Relaxed structures from a DFT study of the Σ3 (110) twist grain boundary in diamond-cubic Ge

They can include metastable forms and reference structures, such as a clean host or a free molecule. Learned potentials proposed many of the starting structures, and made any amorphous part.

One form of the boundary (Ge102), relaxed in r2SCAN:
102
Lattice="6.9525 0 0.0001 0 9.8323 0 1.1574 3.2733 34.4211" pbc="T T T"
Ge 1.797 1.228 0.944
Ge 1.68 8.604 0.946
Ge 4.06 4.5 1.008
Ge 6.369 5.332 1.008
Ge 4.115 2.044 1.057
Ge 6.314 7.788 1.059
Ge 0.653 2.072 2.935
Ge 2.824 7.76 2.937
Ge 0.577 4.521 3.018
Ge 2.899 5.311 3.018
Ge 5.303 1.23 3.071
Ge 5.126 8.601 3.073
Ge 1.928 1.203 4.827
Ge 1.549 8.629 4.83
Ge 4.206 2.065 5.108
Ge 4.055 4.518 5.059
Ge 6.375 5.313 5.061
Ge 6.223 7.766 5.109
Ge 0.86 1.977 6.809
Ge 2.617 7.853 6.812
Ge 0.62 4.416 7.026
Ge 2.857 5.414 7.022
Ge 5.458 1.208 7.111
Ge 4.971 8.623 7.111
Ge 1.501 1.207 9.098
Ge 1.978 8.619 9.104
Ge 6.334 4.42 9.178
Ge 4.094 5.411 9.172
Ge 6.101 1.98 9.397
Ge 4.332 7.851 9.397
Ge 2.755 2.061 11.101
Ge 2.896 4.516 11.134
Ge 0.576 5.313 11.145
Ge 0.725 7.766 11.113
Ge 5.035 1.203 11.378
Ge 5.398 8.627 11.377
Ge 1.664 11.059 13.143
Ge 6.371 4.521 13.186
Ge 4.048 5.309 13.171
Ge 1.817 8.598 13.157
Ge 6.316 2.072 13.267
Ge 4.12 7.758 13.266
Ge 2.866 2.037 15.155
Ge 2.882 4.494 15.172
Ge 0.574 5.334 15.199
Ge 0.62 7.789 15.18
Ge 5.253 8.602 15.257
Ge 5.186 11.061 15.26
Ge 6.376 2.052 17.247
Ge 6.353 4.509 17.214
Ge 4.037 5.324 17.177
Ge 4.073 7.782 17.244
Ge 1.757 8.597 17.207
Ge 1.735 11.053 17.174
Ge 2.925 2.045 19.161
Ge 2.857 4.504 19.164
Ge 7.49 5.317 19.241
Ge 7.536 7.772 19.222
Ge 5.228 8.612 19.249
Ge 5.244 11.069 19.266
Ge 3.99 5.348 21.156
Ge 4.062 7.797 21.25
Ge 1.739 8.584 21.235
Ge 1.795 11.034 21.154
Ge 6.446 2.047 21.278
Ge 6.293 4.507 21.264
Ge 2.712 4.478 23.044
Ge 3.075 11.902 23.043
Ge 7.385 5.339 23.309
Ge 7.534 7.793 23.276
Ge 5.214 8.59 23.287
Ge 5.355 11.044 23.32
Ge 3.778 5.255 25.024
Ge 2.009 11.126 25.024
Ge 4.016 7.694 25.249
Ge 1.776 8.686 25.244
Ge 6.132 4.486 25.317
Ge 6.609 11.899 25.323
Ge 3.139 4.483 27.31
Ge 2.653 11.897 27.31
Ge 5.253 7.691 27.399
Ge 7.49 8.689 27.395
Ge 5.494 5.252 27.609
Ge 7.251 11.129 27.612
Ge 1.887 5.339 29.312
Ge 3.904 11.041 29.313
Ge 1.735 7.793 29.36
Ge 4.055 8.587 29.362
Ge 6.561 4.477 29.591
Ge 6.182 11.902 29.594
Ge 2.985 4.504 31.349
Ge 2.807 11.876 31.35
Ge 5.211 7.794 31.403
Ge 7.533 8.585 31.403
Ge 5.287 5.346 31.484
Ge 7.457 11.033 31.486
Ge 1.796 5.317 33.362
Ge 1.741 7.773 33.413
Ge 4.05 8.606 33.413
Ge 3.996 11.062 33.364
Ge 6.431 4.502 33.475
Ge 6.313 11.877 33.477

One form of the boundary (Ge190), relaxed in r2SCAN:
190
Lattice="13.9049 0 -0.0015 0 9.8323 0.0008 -5.6831 3.6984 32.0194" pbc="T T T"
Ge 5.182 1.228 1.013
Ge 12.137 1.198 0.953
Ge 7.499 2.022 1.001
Ge 0.523 2.081 0.984
Ge 0.583 4.531 1.019
Ge 7.514 4.5 1.031
Ge 2.916 5.339 1.037
Ge 9.83 5.321 0.984
Ge 2.943 7.798 1.011
Ge 9.884 7.772 0.985
Ge 5.258 8.606 1.029
Ge 12.202 8.583 0.995
Ge 10.961 2.022 2.908
Ge 8.651 1.173 3.018
Ge 1.662 1.288 2.99
Ge 3.987 2.051 3.004
Ge 11.025 4.466 2.955
Ge 13.304 5.37 3.025
Ge -0.525 7.832 3.018
Ge 6.435 7.807 3.048
Ge 8.778 8.505 3.04
Ge 1.776 8.67 2.963
Ge 4.051 4.506 3.08
Ge 6.378 5.354 3.084
Ge 3.011 7.83 4.884
Ge 12.031 1.302 4.959
Ge 7.365 2.043 4.956
Ge 0.44 2.125 4.968
Ge 7.617 4.466 5.044
Ge 2.814 5.419 5.021
Ge 10.046 7.533 4.993
Ge 12.194 8.659 5.007
Ge 5.056 1.265 5.058
Ge 0.46 4.581 5.103
Ge 10.031 4.922 5.146
Ge 5.303 8.619 5.082
Ge 10.688 2.533 6.642
Ge 1.848 8.686 6.778
Ge 8.976 8.714 6.8
Ge 1.531 1.246 6.944
Ge 8.577 1.306 6.904
Ge 3.746 2.199 6.969
Ge 6.684 7.8 6.992
Ge -0.468 7.922 6.963
Ge 3.474 4.645 7.243
Ge 7.257 5.386 7.316
Ge -0.39 5.513 7.294
Ge 1.675 5.494 8.697
Ge 5.399 4.641 8.755
Ge 11.764 2.415 8.883
Ge 11.722 4.84 8.928
Ge 9.286 5.536 8.869
Ge 7.235 1.262 9.009
Ge 0.116 1.41 8.967
Ge 5.011 2.212 9.032
Ge 2.149 7.903 9.065
Ge 9.278 7.954 9.118
Ge -0.136 8.826 9.233
Ge 6.955 8.697 9.255
Ge 3.607 1.444 10.941
Ge 10.566 1.503 10.912
Ge 1.149 4.69 10.946
Ge 1.262 2.249 10.97
Ge 8.247 2.268 10.995
Ge 8.23 4.726 10.961
Ge 5.893 5.549 10.984
Ge -1.158 5.56 11.049
Ge 3.461 8.8 10.969
Ge 10.454 8.879 11.039
Ge -1.214 7.986 11.189
Ge 5.736 7.967 11.167
Ge 4.686 4.68 12.942
Ge 2.379 5.544 12.905
Ge 4.705 2.227 12.996
Ge -2.22 2.26 12.979
Ge -2.278 4.707 13.03
Ge 9.335 5.55 12.981
Ge 2.337 8.004 13.007
Ge 9.279 8.015 13.014
Ge 0.098 11.277 12.998
Ge 7.036 11.275 12.991
Ge 0.038 8.832 13.091
Ge 6.971 8.826 13.093
Ge 1.237 4.731 14.936
Ge 1.226 2.274 15.009
Ge 8.174 2.261 15.004
Ge 8.16 4.72 14.964
Ge -1.082 5.541 15.002
Ge 5.842 5.529 14.967
Ge 3.514 8.811 15.026
Ge 10.462 8.816 15.019
Ge 3.533 11.266 15.008
Ge 10.492 11.27 14.992
Ge -1.123 7.996 15.068
Ge 5.822 7.987 15.076
Ge 2.397 5.547 16.942
Ge -2.274 2.264 17.026
Ge 4.685 2.267 17.01
Ge -2.243 4.717 17
Ge 4.705 4.722 16.992
Ge 9.341 5.537 16.951
Ge 9.3 7.992 17.017
Ge 0.044 11.272 17.015
Ge 6.992 11.259 17.009
Ge 2.376 8.004 17.052
Ge 0.058 8.813 17.054
Ge 6.981 8.802 17.082
Ge 1.247 4.707 18.926
Ge 8.18 4.701 18.927
Ge 1.183 2.258 19.028
Ge 8.12 2.256 19.021
Ge -1.061 5.518 19.004
Ge 5.881 5.529 19.011
Ge -1.117 7.983 19.037
Ge 10.496 8.826 18.989
Ge 3.513 11.306 19.022
Ge 10.438 11.273 19.04
Ge 5.84 7.989 19.113
Ge 3.533 8.853 19.077
Ge 9.433 5.547 20.83
Ge 2.482 5.566 20.852
Ge -2.235 4.654 20.98
Ge 4.758 4.733 21.049
Ge 2.326 7.984 21.034
Ge 9.377 7.973 20.97
Ge -0.028 11.265 21.023
Ge 6.957 11.284 21.048
Ge -0.011 8.807 21.058
Ge 7.069 8.844 21.072
Ge -2.348 12.031 21.107
Ge 4.611 12.089 21.078
Ge 8.354 4.707 22.785
Ge 1.263 4.836 22.763
Ge -1.06 5.579 22.901
Ge 6.07 5.63 22.953
Ge 3.207 11.321 22.986
Ge 0.983 12.271 23.01
Ge -1.068 7.998 23.15
Ge -3.504 8.694 23.091
Ge -3.546 11.118 23.135
Ge 8.102 12.123 23.051
Ge 6.543 8.039 23.321
Ge 2.819 8.892 23.263
Ge 8.609 8.02 24.725
Ge 0.961 8.148 24.703
Ge 4.745 8.888 24.775
Ge 1.534 5.733 25.026
Ge 4.473 11.334 25.049
Ge 8.687 5.611 25.055
Ge -0.359 12.227 25.115
Ge 6.688 12.287 25.074
Ge -0.758 4.819 25.218
Ge 6.371 4.847 25.241
Ge -2.47 11 25.377
Ge 2.915 4.915 26.936
Ge -1.813 8.611 26.872
Ge 7.758 8.952 26.915
Ge -3.976 4.874 27.011
Ge -1.827 6 27.025
Ge 5.405 8.114 26.998
Ge 0.601 9.067 26.975
Ge 3.163 12.268 26.96
Ge 5.207 5.703 27.134
Ge 7.778 11.409 27.051
Ge 0.853 11.49 27.063
Ge -3.813 12.232 27.059
Ge 1.84 8.18 28.935
Ge 4.168 9.027 28.938
Ge -0.559 5.028 28.978
Ge 1.783 5.726 28.971
Ge 8.743 5.701 29
Ge -5.085 8.163 28.993
Ge 4.232 11.483 29.015
Ge 6.556 12.245 29.028
Ge -0.432 12.36 29.001
Ge 6.442 4.863 29.056
Ge -2.806 9.067 29.064
Ge -2.742 11.511 29.111
Ge -3.983 4.95 31.023
Ge 2.961 4.927 30.99
Ge 5.275 5.735 31.007
Ge -1.666 5.761 31.033
Ge -1.612 8.212 31.034
Ge 5.303 8.194 30.982
Ge 0.704 9.033 30.987
Ge 7.635 9.002 30.999
Ge 0.719 11.511 31.018
Ge 7.696 11.452 31.034
Ge 3.036 12.305 31.005
Ge -3.919 12.335 31.065

One form of the boundary (Ge204), relaxed in r2SCAN:
204
Lattice="13.9049 0 -0.0013 0 9.8323 0 -1.9076 -3.2769 34.2457" pbc="T T T"
Ge 11.051 2.044 0.947
Ge 1.787 1.22 1.013
Ge 8.732 1.222 0.958
Ge 4.096 2.062 1.037
Ge 4.046 4.517 1.043
Ge 11.011 4.498 0.968
Ge 6.356 5.328 0.99
Ge 13.322 5.327 0.994
Ge 13.298 7.785 0.99
Ge 8.648 8.601 0.961
Ge 6.323 7.788 1.056
Ge 1.707 8.596 1.079
Ge 9.807 5.335 2.945
Ge 9.834 7.784 2.935
Ge 12.25 1.225 2.953
Ge 5.271 1.258 3.037
Ge 0.664 2.046 3.022
Ge 7.599 2.038 2.983
Ge 0.587 4.498 2.983
Ge 7.51 4.485 2.956
Ge 12.146 8.607 2.989
Ge 2.886 5.315 3.071
Ge 2.822 7.777 3.14
Ge 5.12 8.635 3.066
Ge 11.11 2.072 4.942
Ge 10.989 4.5 4.911
Ge 6.299 5.312 4.911
Ge 13.253 5.332 4.911
Ge 8.588 8.576 4.872
Ge 8.815 1.196 4.957
Ge 1.877 1.25 5.039
Ge 6.304 7.739 5.001
Ge 13.238 7.766 5.023
Ge 4.218 2.028 5.114
Ge 4.015 4.511 5.114
Ge 1.646 8.649 5.166
Ge 7.544 4.537 6.811
Ge 11.848 8.652 6.849
Ge 12.363 1.239 6.893
Ge 0.441 4.519 6.898
Ge 9.855 5.337 6.891
Ge 9.599 7.758 6.9
Ge 5.632 1.205 7.016
Ge 0.766 2.088 7.027
Ge 7.865 2.139 6.998
Ge 2.725 5.43 7.047
Ge 5.946 8.602 7.276
Ge 2.223 7.85 7.448
Ge 7.829 7.84 8.679
Ge 4.105 8.61 8.859
Ge 4.43 1.212 9.115
Ge 2.196 2.145 9.106
Ge 9.288 2.079 9.08
Ge 7.334 5.419 9.085
Ge 11.597 1.24 9.199
Ge 9.618 4.509 9.222
Ge 0.199 5.342 9.227
Ge 0.451 7.762 9.22
Ge 2.51 4.544 9.32
Ge 12.107 8.652 9.257
Ge 5.839 2.029 11.023
Ge 6.043 4.511 11.022
Ge 8.397 8.64 10.964
Ge 1.245 1.204 11.144
Ge 8.176 1.244 11.069
Ge 12.853 2.072 11.145
Ge 3.742 7.744 11.136
Ge 10.714 7.761 11.081
Ge 12.971 4.5 11.201
Ge 3.758 5.317 11.222
Ge 10.706 5.327 11.21
Ge 1.459 8.584 11.246
Ge 7.217 7.772 13
Ge 4.921 -1.195 13.08
Ge 11.798 -1.23 13.114
Ge 11.709 1.221 13.123
Ge 4.789 1.261 13.105
Ge 2.464 2.047 13.115
Ge 9.39 2.039 13.08
Ge 9.47 4.49 13.142
Ge 7.171 5.309 13.07
Ge 2.554 4.495 13.185
Ge 0.256 5.34 13.16
Ge 0.209 7.789 13.177
Ge 8.32 -1.246 15.068
Ge 1.328 1.233 15.124
Ge 8.273 1.212 15.091
Ge 12.913 2.047 15.11
Ge 5.969 2.057 15.114
Ge 6.019 4.514 15.106
Ge 12.964 4.502 15.132
Ge 10.646 5.316 15.132
Ge 3.712 7.8 15.099
Ge 10.634 7.773 15.105
Ge 1.384 -1.22 15.153
Ge 3.713 5.34 15.161
Ge 4.84 -1.222 17.141
Ge 11.788 -1.229 17.103
Ge 4.813 1.235 17.127
Ge 11.77 1.226 17.114
Ge 9.451 2.03 17.089
Ge 2.503 2.066 17.116
Ge 9.491 4.489 17.13
Ge 0.225 5.329 17.132
Ge 7.182 5.321 17.119
Ge 0.206 7.784 17.142
Ge 7.154 7.778 17.105
Ge 2.544 4.525 17.157
Ge 1.36 -1.218 19.14
Ge 8.282 -1.244 19.146
Ge 1.348 1.24 19.114
Ge 8.282 1.215 19.085
Ge 5.976 2.042 19.139
Ge -0.97 2.054 19.114
Ge -0.919 4.509 19.135
Ge 6.025 4.499 19.132
Ge 10.667 5.323 19.121
Ge 10.611 7.775 19.092
Ge 3.722 5.343 19.155
Ge 3.674 7.802 19.177
Ge 11.785 -1.234 21.069
Ge 11.739 1.216 21.085
Ge 2.524 2.065 21.104
Ge 9.44 2.06 21.061
Ge 9.531 4.508 21.13
Ge 0.285 5.334 21.123
Ge 7.206 5.295 21.141
Ge 0.196 7.785 21.132
Ge 4.778 -1.217 21.246
Ge 4.823 1.246 21.176
Ge 2.604 4.516 21.166
Ge 7.073 7.75 21.165
Ge 10.535 -2.028 22.999
Ge 1.288 1.228 23.035
Ge 8.236 1.238 23.023
Ge -0.977 2.056 23.045
Ge 8.252 -1.189 23.109
Ge -0.858 4.484 23.101
Ge 10.749 5.351 23.102
Ge 1.281 -1.206 23.164
Ge 5.951 2.045 23.223
Ge 6.155 4.526 23.223
Ge 3.818 5.312 23.176
Ge 3.597 -2.085 23.282
Ge 9.484 2.011 24.925
Ge -0.113 -2.097 24.989
Ge 11.543 -1.206 25.025
Ge 11.796 1.214 25.018
Ge 2.376 2.046 25.024
Ge 0.397 5.315 25.047
Ge 9.799 4.41 25.139
Ge 7.565 5.344 25.131
Ge 4.661 1.136 25.161
Ge 2.706 4.477 25.166
Ge 7.89 -2.055 25.387
Ge 4.165 -1.284 25.566
Ge 9.771 -1.294 26.797
Ge 6.048 -2.047 26.969
Ge 9.269 1.126 27.199
Ge 4.13 4.417 27.247
Ge 11.228 4.468 27.218
Ge 6.363 5.351 27.229
Ge 2.395 -1.203 27.346
Ge 11.554 2.036 27.347
Ge 0.147 -2.096 27.397
Ge 2.14 1.218 27.355
Ge 4.451 2.018 27.435
Ge -0.369 5.317 27.353
Ge 10.348 -2.093 29.079
Ge 7.98 2.045 29.131
Ge 7.776 4.527 29.132
Ge -1.243 -1.21 29.223
Ge 5.69 -1.183 29.245
Ge 10.117 5.305 29.206
Ge -1.259 1.223 29.335
Ge 5.695 1.243 29.334
Ge 1.005 2.055 29.334
Ge 0.884 4.484 29.303
Ge 3.179 5.36 29.288
Ge 3.407 -2.02 29.373
Ge 9.172 -1.222 31.106
Ge 6.874 -2.08 31.18
Ge 9.109 1.241 31.175
Ge 11.33 4.509 31.223
Ge 6.723 5.298 31.209
Ge -0.152 -2.051 31.256
Ge 2.161 -1.229 31.31
Ge 2.188 1.221 31.301
Ge 4.484 2.07 31.289
Ge 11.407 2.058 31.262
Ge 4.395 4.518 31.263
Ge -0.255 5.331 31.292
Ge 10.288 -2.04 33.167
Ge 5.671 -1.232 33.189
Ge 7.948 2.038 33.202
Ge 7.898 4.494 33.209
Ge 10.207 5.335 33.232
Ge 3.346 -2.046 33.284
Ge -1.304 -1.23 33.255
Ge -1.327 1.228 33.252
Ge 5.639 1.227 33.255
Ge 0.983 2.057 33.278
Ge 0.943 4.511 33.298
Ge 3.262 5.334 33.287

One form of the boundary (Ge102), relaxed in r2SCAN:
102
Lattice="6.9525 0 0 0 9.8323 -0.0001 1.1548 3.2755 34.4236" pbc="T T T"
Ge 5.278 1.226 1.001
Ge 0.643 2.049 1.006
Ge 0.583 4.507 1.002
Ge 2.893 5.326 1.002
Ge 2.833 7.783 1.007
Ge 5.15 8.605 1.002
Ge 1.833 1.228 3.006
Ge 4.154 2.043 3.021
Ge 4.067 4.494 2.995
Ge 6.361 5.337 2.996
Ge 6.275 7.789 3.023
Ge 1.643 8.604 3.007
Ge 5.391 1.218 5.003
Ge 0.746 2.081 5.025
Ge 0.594 4.522 4.982
Ge 2.881 5.309 4.981
Ge 2.732 7.75 5.025
Ge 5.039 8.613 5.003
Ge 2.065 1.203 6.937
Ge 4.066 4.473 6.95
Ge 1.413 8.624 6.938
Ge 6.361 5.359 6.951
Ge 4.414 2.024 7.073
Ge 6.016 7.807 7.073
Ge 6.021 2.025 9.136
Ge 4.407 7.807 9.135
Ge 1.418 1.206 9.27
Ge 6.359 4.475 9.262
Ge 4.063 5.358 9.261
Ge 2.059 8.626 9.271
Ge 5.047 1.218 11.206
Ge 2.74 2.081 11.183
Ge 2.878 4.522 11.231
Ge 0.591 5.309 11.231
Ge 0.737 7.75 11.182
Ge 5.383 8.612 11.205
Ge 6.29 2.042 13.185
Ge 6.355 4.495 13.218
Ge 4.06 5.336 13.219
Ge 4.14 7.788 13.183
Ge 1.821 8.603 13.199
Ge 1.658 11.06 13.203
Ge 2.863 2.046 15.199
Ge 2.882 4.505 15.213
Ge 0.57 5.326 15.214
Ge 0.619 7.783 15.195
Ge 5.256 8.604 15.205
Ge 5.181 11.058 15.21
Ge 6.372 2.05 17.207
Ge 6.349 4.507 17.216
Ge 4.034 5.325 17.221
Ge 4.073 7.782 17.203
Ge 1.758 8.601 17.208
Ge 1.735 11.058 17.217
Ge 2.926 2.049 19.214
Ge 2.851 4.503 19.219
Ge 7.488 5.324 19.229
Ge 7.537 7.782 19.21
Ge 5.225 8.603 19.211
Ge 5.244 11.062 19.225
Ge 6.449 2.048 21.221
Ge 6.286 4.505 21.224
Ge 3.967 5.319 21.24
Ge 4.047 7.772 21.205
Ge 1.752 8.613 21.206
Ge 1.817 11.065 21.239
Ge 2.724 4.496 23.219
Ge 7.37 5.358 23.242
Ge 7.516 7.798 23.192
Ge 5.229 8.585 23.193
Ge 5.367 11.026 23.241
Ge 3.06 11.89 23.218
Ge 6.048 4.482 25.153
Ge 4.044 7.75 25.163
Ge 1.748 8.633 25.161
Ge 6.689 11.901 25.153
Ge 3.7 5.301 25.288
Ge 2.086 11.082 25.288
Ge 2.091 5.3 27.351
Ge 3.693 11.083 27.351
Ge 6.694 4.483 27.486
Ge 1.745 7.749 27.473
Ge 4.041 8.634 27.474
Ge 6.042 11.905 27.486
Ge 3.068 4.494 29.42
Ge 5.375 5.358 29.399
Ge 5.226 7.799 29.442
Ge 7.513 8.586 29.441
Ge 7.361 11.027 29.399
Ge 2.716 11.89 29.421
Ge 6.464 4.504 31.416
Ge 1.832 5.318 31.401
Ge 1.746 7.77 31.428
Ge 4.04 8.613 31.428
Ge 3.953 11.065 31.402
Ge 6.274 11.879 31.417
Ge 2.957 4.502 33.422
Ge 5.274 5.324 33.417
Ge 5.214 7.782 33.421
Ge 7.524 8.601 33.421
Ge 7.464 11.059 33.418
Ge 2.829 11.881 33.423

One form of the boundary (Ge96), relaxed in r2SCAN:
96
Lattice="6.9525 0 -0.0004 0 9.8323 0 1.3733 3.2785 32.048" pbc="T T T"
Ge 5.188 1.219 1.026
Ge 0.541 2.059 0.995
Ge 0.578 4.514 1.017
Ge 2.904 5.326 1.011
Ge 2.929 7.785 0.958
Ge 5.243 8.595 1.012
Ge 1.766 8.617 2.932
Ge 1.679 1.236 3.002
Ge 4.002 2.029 3.009
Ge 4.08 4.478 3.018
Ge 6.417 7.796 3.029
Ge 6.38 5.336 3.051
Ge 3.012 7.764 4.843
Ge 5.112 1.255 5.039
Ge 0.481 2.057 5.004
Ge 2.931 5.341 4.998
Ge 5.267 8.627 5.041
Ge 0.603 4.504 5.058
Ge 1.831 8.538 6.756
Ge 1.556 1.093 6.96
Ge 3.776 2.016 6.977
Ge 6.472 7.741 7.006
Ge 3.501 4.437 7.207
Ge 6.911 5.364 7.276
Ge 1.887 5.365 8.729
Ge 5.299 4.438 8.805
Ge 2.326 7.74 9.033
Ge 7.231 1.089 9.067
Ge 5.013 2.019 9.061
Ge 6.967 8.535 9.285
Ge 1.244 4.503 10.939
Ge 3.678 1.256 11.001
Ge 1.356 2.057 11.019
Ge 5.871 5.341 11.015
Ge 3.533 8.628 11
Ge 5.788 7.762 11.201
Ge 2.422 5.338 12.934
Ge 4.783 2.03 13.036
Ge 4.719 4.478 12.993
Ge 2.389 7.797 13.015
Ge 7.106 11.067 13.019
Ge 7.037 8.617 13.115
Ge 1.268 4.515 14.948
Ge 1.28 2.057 15.026
Ge 5.902 5.327 14.993
Ge 3.568 8.6 15.037
Ge 3.589 11.055 15.025
Ge 5.884 7.782 15.099
Ge 2.44 5.329 16.949
Ge 4.735 2.056 17.023
Ge 4.756 4.511 17.011
Ge 7.044 11.054 17.022
Ge 2.422 7.784 17.056
Ge 7.056 8.596 17.1
Ge 1.287 4.494 18.933
Ge 1.218 2.044 19.029
Ge 5.935 5.313 19.034
Ge 3.541 11.08 19.012
Ge 5.902 7.773 19.114
Ge 3.605 8.633 19.056
Ge 2.536 5.349 20.847
Ge 4.791 4.482 21.048
Ge 2.453 7.77 21.033
Ge 6.968 11.054 21.029
Ge 4.646 11.854 21.047
Ge 7.08 8.608 21.109
Ge 1.357 4.576 22.763
Ge 5.998 5.371 23.015
Ge 3.31 11.091 22.987
Ge 1.092 12.021 22.981
Ge 3.024 8.672 23.243
Ge 6.437 7.746 23.319
Ge 1.412 7.746 24.772
Ge 4.823 8.673 24.841
Ge 1.852 5.37 25.043
Ge 4.548 11.094 25.072
Ge 6.768 12.018 25.089
Ge 6.493 4.572 25.292
Ge 3.057 4.483 27.008
Ge 5.393 7.77 27.05
Ge 7.721 8.607 26.99
Ge 7.843 11.053 27.044
Ge 3.212 11.855 27.009
Ge 5.312 5.347 27.205
Ge 1.907 5.315 29.019
Ge 1.944 7.774 28.997
Ge 4.244 8.633 29.031
Ge 4.322 11.082 29.039
Ge 6.645 11.875 29.046
Ge 6.558 4.493 29.116
Ge 3.08 4.516 31.036
Ge 5.42 7.784 31.037
Ge 7.746 8.596 31.031
Ge 3.136 11.892 31.022
Ge 5.395 5.326 31.09
Ge 7.782 11.052 31.053

One form of the boundary (Ge192), relaxed in r2SCAN:
192
Lattice="13.9049 0 0.0077 0 9.8323 0.0004 -5.292 3.2762 32.2492" pbc="T T T"
Ge 9.839 5.33 0.909
Ge 9.885 7.787 0.936
Ge 12.147 1.215 1.021
Ge 0.551 2.056 1.014
Ge 7.493 2.063 0.987
Ge 0.582 4.51 1.018
Ge 7.513 4.515 1.022
Ge 2.931 7.787 0.974
Ge 5.246 8.596 1.027
Ge 12.206 8.592 1.006
Ge 5.189 1.219 1.05
Ge 2.897 5.326 1.079
Ge 11.041 4.48 2.86
Ge 8.719 8.636 2.91
Ge 1.705 1.245 3.034
Ge 8.644 1.245 2.988
Ge 10.972 2.034 3.009
Ge 6.419 7.796 3.046
Ge 13.403 7.786 3.03
Ge 1.798 8.623 2.965
Ge 4.03 2.019 3.061
Ge 4.021 4.477 3.097
Ge 6.319 5.338 3.057
Ge 13.334 5.327 3.053
Ge 9.768 5.355 4.706
Ge 9.983 7.777 4.797
Ge 3.036 7.769 4.899
Ge 12.109 1.239 5.041
Ge 7.472 2.044 5.015
Ge 0.511 2.06 5.046
Ge 7.51 4.489 5.037
Ge 12.248 8.617 5.024
Ge 5.15 1.225 5.103
Ge 2.859 5.35 5.088
Ge 5.33 8.577 5.117
Ge 0.501 4.517 5.155
Ge 10.855 4.604 6.698
Ge 1.84 8.528 6.817
Ge 8.943 8.624 6.775
Ge 1.593 1.106 7.022
Ge 8.642 1.202 6.989
Ge 3.829 2.047 7.04
Ge 10.879 2.167 6.97
Ge 6.686 7.686 7.046
Ge -0.502 7.791 7.059
Ge 3.507 4.485 7.296
Ge -0.605 5.353 7.315
Ge 7.253 5.29 7.373
Ge 1.687 5.296 8.746
Ge 5.443 4.48 8.847
Ge 9.552 5.348 8.788
Ge 7.348 1.095 9.106
Ge 0.302 1.207 9.139
Ge 5.114 2.043 9.108
Ge 2.256 7.693 9.088
Ge 9.451 7.786 9.057
Ge 11.974 2.179 9.168
Ge 7.108 8.517 9.318
Ge 12.003 4.617 9.42
Ge -0.001 8.63 9.351
Ge 8.456 4.507 10.945
Ge 3.616 8.578 11.025
Ge 3.794 1.226 11.05
Ge 10.741 1.241 11.092
Ge 1.473 2.048 11.113
Ge 8.43 2.051 11.078
Ge 1.451 4.493 11.075
Ge 6.1 5.343 11.059
Ge 10.609 8.618 11.081
Ge 5.908 7.761 11.238
Ge -1.031 7.781 11.336
Ge -0.804 5.36 11.411
Ge 2.648 5.344 13.048
Ge 9.532 5.323 13.028
Ge -2.033 2.04 13.129
Ge 4.909 2.018 13.101
Ge 4.943 4.475 13.067
Ge 2.534 7.802 13.101
Ge 9.448 7.783 13.066
Ge 0.296 11.084 13.137
Ge 7.233 11.065 13.09
Ge 0.233 8.642 13.229
Ge 7.146 8.612 13.175
Ge -2.08 4.486 13.251
Ge 8.386 4.497 15.048
Ge 8.376 2.04 15.106
Ge 1.436 2.072 15.14
Ge 1.456 4.527 15.064
Ge 6.076 5.314 15.1
Ge 3.708 8.606 15.128
Ge 10.648 8.596 15.065
Ge 10.691 11.05 15.119
Ge 3.741 11.06 15.121
Ge -0.869 5.337 15.195
Ge -0.934 7.791 15.204
Ge 6.016 7.772 15.177
Ge 9.564 5.319 17.048
Ge 4.89 2.05 17.131
Ge -2.061 2.06 17.133
Ge 4.922 4.504 17.124
Ge 2.614 5.337 17.075
Ge 9.499 7.773 17.057
Ge 7.195 11.038 17.112
Ge 0.255 11.069 17.146
Ge -2.017 4.514 17.187
Ge 2.555 7.796 17.152
Ge 0.244 8.612 17.204
Ge 7.175 8.583 17.188
Ge 8.398 4.468 19.023
Ge 10.711 8.623 19.001
Ge 8.334 2.026 19.115
Ge 1.484 4.498 19.077
Ge 10.664 11.07 19.123
Ge 1.398 2.045 19.162
Ge -0.818 5.327 19.186
Ge 6.097 5.308 19.151
Ge -0.901 7.786 19.224
Ge 5.983 7.766 19.204
Ge 3.688 8.635 19.185
Ge 3.721 11.092 19.151
Ge 9.435 7.749 20.841
Ge 9.661 5.329 20.916
Ge 2.723 5.349 21.014
Ge 7.158 11.062 21.139
Ge -1.978 4.492 21.171
Ge 5.015 4.531 21.227
Ge 2.531 7.767 21.193
Ge 7.179 8.617 21.177
Ge 0.201 11.058 21.174
Ge -2.11 11.868 21.16
Ge 4.837 11.884 21.202
Ge 0.175 8.603 21.307
Ge -3.372 8.492 22.832
Ge 8.632 4.48 22.901
Ge 1.523 4.592 22.934
Ge -3.343 10.931 23.084
Ge 3.517 11.067 23.144
Ge 8.329 11.902 23.113
Ge 1.283 12.015 23.146
Ge -0.82 5.324 23.195
Ge 6.375 5.417 23.164
Ge 3.187 8.63 23.405
Ge -0.921 7.762 23.464
Ge 6.943 7.813 23.506
Ge 1.377 7.82 24.879
Ge 9.236 7.757 24.937
Ge 5.124 8.624 24.956
Ge 9.133 5.318 25.194
Ge 1.945 5.423 25.206
Ge 4.801 11.063 25.212
Ge 7.038 12.004 25.23
Ge -2.248 10.943 25.282
Ge -0.011 11.907 25.263
Ge 6.79 4.581 25.435
Ge -0.312 4.486 25.477
Ge -2.225 8.506 25.554
Ge 3.301 4.533 27.135
Ge 8.13 8.593 27.097
Ge 3.48 11.885 27.149
Ge -3.617 4.493 27.228
Ge 5.771 7.759 27.164
Ge 1.12 8.621 27.215
Ge 8.119 11.05 27.206
Ge 1.159 11.065 27.237
Ge -3.478 11.87 27.211
Ge 5.594 5.341 27.353
Ge -1.352 5.332 27.455
Ge -1.137 7.755 27.546
Ge -4.772 5.324 29.222
Ge 2.212 5.314 29.206
Ge -4.704 7.783 29.199
Ge 2.311 7.771 29.195
Ge 4.609 8.633 29.155
Ge -2.341 11.076 29.243
Ge 4.601 11.091 29.191
Ge 6.926 11.865 29.218
Ge -0.088 4.474 29.342
Ge 6.833 4.487 29.287
Ge -0.013 11.864 29.264
Ge -2.41 8.63 29.393
Ge -3.575 4.518 31.246
Ge 3.385 4.514 31.225
Ge 5.734 7.784 31.173
Ge 1.118 8.594 31.23
Ge 8.049 8.6 31.234
Ge 8.079 11.054 31.238
Ge -3.517 11.895 31.231
Ge 3.442 11.891 31.202
Ge -1.254 5.322 31.316
Ge 5.699 5.323 31.278
Ge -1.208 7.78 31.343
Ge 1.137 11.046 31.265
